Relaxed structures from a DFT study of these cases:
- the sublimation Ga2(C8H14BO)2(Me)4(s) → Ga2(C8H14BO)2(Me)4(g) (C8H14BO has SMILES [O-]B1C2CCCC1CCC2); molecular crystal, 2 formula units per primitive cell
- the sublimation 1/2 Ga2(C8H14BO)2(Me)4(s) → GaBC10H20O(g) (C8H14BO has SMILES [O-]B1C2CCCC1CCC2); molecular crystal, 2 formula units per primitive cell
- solid Ga2(C8H14BO)2(Me)4 (C8H14BO has SMILES [O-]B1C2CCCC1CCC2); molecular crystal, 2 formula units per primitive cell
- gaseous Ga2(C8H14BO)2(Me)4 (C8H14BO has SMILES [O-]B1C2CCCC1CCC2); 2 formula units per primitive cell
- gaseous GaBC10H20O, the monomer of Ga2(C8H14BO)2(Me)4 (C8H14BO has SMILES [O-]B1C2CCCC1CCC2); 2 formula units per primitive cell

They can include metastable forms, forms that only their symmetry keeps from distorting, and reference structures, such as a clean host or a free molecule. Many lattices were held, and may come from another functional.

The crystal (GaBC10H20O), relaxed in rev-vdW-DF2 with the lattice free:
{"group": "Ibam", "cell": {"a": 9.995, "b": 18.594, "c": 12.507}, "sites": [["B", "8j", 0.1962, 0.094, 0], ["C", "8j", 0.1502, 0.4249, 0.5], ["C", "8j", 0.1699, 0.1775, 0], ["C", "16k", 0.0904, 0.3933, 0.3954], ["C", "16k", 0.1224, 0.3133, 0.3749], ["C", "16k", 0.149, 0.0942, 0.3552], ["C", "16k", 0.2311, 0.2083, 0.1042], ["Ga", "8j", 0.1013, 0.0625, 0.5], ["H", "8j", 0.0618, 0.1908, 0], ["H", "8j", 0.1304, 0.4836, 0.5], ["H", "16k", 0.0195, 0.401, 0.1052], ["H", "16k", 0.0551, 0.2794, 0.4231], ["H", "16k", 0.0981, 0.3005, 0.2908], ["H", "16k", 0.1002, 0.1459, 0.3372], ["H", "16k", 0.1147, 0.0542, 0.2963], ["H", "16k", 0.1294, 0.4255, 0.3278], ["H", "16k", 0.1693, 0.1892, 0.1719], ["H", "16k", 0.2227, 0.2677, 0.1043], ["H", "16k", 0.2422, 0.3988, 0.1539], ["O", "8j", 0.096, 0.0444, 0]]}

A free molecule (2 B, 20 C, 2 Ga, 40 H and 2 O atoms), relaxed in rev-vdW-DF2:
66
pbc="F F F"
H -2.165 4.077 4.038
H -0.618 4.812 3.671
H -3.626 2.868 4.029
H -4.636 1.488 3.648
H 3.626 -2.868 -4.029
H 4.636 -1.488 -3.648
H 2.165 -4.077 -4.038
H 0.618 -4.812 -3.671
H -2.301 4.844 1.752
H -0.699 4.212 1.359
H -0.481 2.621 4.972
H 0.525 2.719 3.522
H -4.338 3.158 1.741
H -4.016 1.468 1.34
H -2.518 0.936 4.961
H -2.792 -0.026 3.504
H 4.338 -3.158 -1.741
H 4.016 -1.468 -1.34
H 2.518 -0.936 -4.961
H 2.792 0.026 -3.504
H 2.301 -4.844 -1.752
H 0.699 -4.212 -1.359
H 0.481 -2.621 -4.972
H -0.525 -2.719 -3.522
H -2.333 2.818 0.268
H -0.447 0.516 3.605
H 2.333 -2.818 -0.268
H 0.447 -0.516 -3.605
H 2.599 0.855 1.13
H 3.181 -0.764 1.604
H 2.33 0.256 2.79
H -1.335 -2.399 1.108
H 0.145 -3.277 1.587
H -0.706 -2.256 2.773
H 1.335 2.399 -1.108
H -0.145 3.277 -1.587
H 0.706 2.256 -2.773
H -2.599 -0.855 -1.13
H -3.181 0.764 -1.604
H -2.33 -0.256 -2.79
B -1.259 1.509 1.753
B 1.259 -1.509 -1.753
O -0.608 0.729 0.847
O 0.608 -0.729 -0.847
C -1.257 3.944 3.432
C -3.661 1.954 3.419
C 3.661 -1.954 -3.419
C 1.257 -3.944 -3.432
C -1.618 3.993 1.936
C -0.526 2.66 3.867
C -3.632 2.326 1.924
C -2.54 0.993 3.856
C 3.632 -2.326 -1.924
C 2.54 -0.993 -3.856
C 1.618 -3.993 -1.936
C 0.526 -2.66 -3.867
C -2.23 2.687 1.363
C -1.127 1.34 3.314
C 2.23 -2.687 -1.363
C 1.127 -1.34 -3.314
C 2.365 -0.037 1.73
C -0.419 -2.34 1.714
C 0.419 2.34 -1.714
C -2.365 0.037 -1.73
Ga 0.651 -0.794 1.151
Ga -0.651 0.794 -1.151

A free molecule (1 B, 10 C, 1 Ga, 20 H and 1 O atoms), relaxed in rev-vdW-DF2:
33
pbc="F F F"
H 2.262 -1.699 -3.434
H 1.542 -3.34 -3.387
H 2.116 -2.554 -1.885
H -2.428 -1.203 -3.529
H -2.068 -2.958 -3.46
H -2.526 -2.063 -1.979
H 1.014 1.129 2.852
H 2.66 0.827 2.338
H -0.869 1.328 2.814
H -2.52 1.375 2.233
H 1.612 2.948 1.384
H 2.355 1.862 0.205
H 1.151 -1.229 2.36
H 2.046 -0.946 0.863
H -1.014 3.225 1.331
H -1.92 2.314 0.119
H -1.476 -0.952 2.307
H -2.232 -0.494 0.776
H 0.298 2.671 -0.751
H -0.18 -1.651 0.271
O 0.054 0.155 -1.839
B 0.059 0.455 -0.523
Ga -0.111 -1.537 -2.548
C 1.625 -2.383 -2.855
C -1.971 -2.003 -2.928
C 1.618 0.859 1.975
C -1.481 1.186 1.912
C 1.5 1.958 0.901
C 1.224 -0.55 1.489
C -1.093 2.232 0.849
C -1.371 -0.275 1.437
C 0.202 1.919 0.054
C -0.077 -0.608 0.65

A free molecule (1 B, 10 C, 1 Ga, 20 H and 1 O atoms), relaxed in rev-vdW-DF2:
33
pbc="F F F"
H 1.206 -2.044 2.98
H 1.972 -3.65 2.778
H 0.188 -3.489 2.813
H 2.469 -2.462 -1.536
H 2.945 -3.971 -0.7
H 1.443 -3.904 -1.674
H -0.958 3.059 0.436
H -1.37 2.649 2.088
H -0.45 2.892 -1.379
H 0.027 2.187 -2.91
H 1.074 2.265 1.468
H 0.249 0.9 2.229
H -3.075 1.906 0.341
H -2.541 0.657 1.47
H 1.783 2.031 -1.066
H 1.403 0.519 -1.898
H -2.366 1.672 -2.193
H -1.387 0.277 -2.655
H 1.624 0.034 0.451
H -2.67 -0.348 -0.715
O -0.448 -1.785 0.04
B -0.517 -0.444 -0.104
Ga 1.044 -2.739 0.545
C 1.125 -3.02 2.478
C 2.095 -3.341 -0.99
C -1.071 2.207 1.121
C -0.235 1.931 -1.868
C 0.288 1.504 1.302
C -2.202 1.286 0.625
C 0.988 1.273 -1.201
C -1.503 1.055 -1.877
C 0.691 0.558 0.142
C -1.82 0.336 -0.54
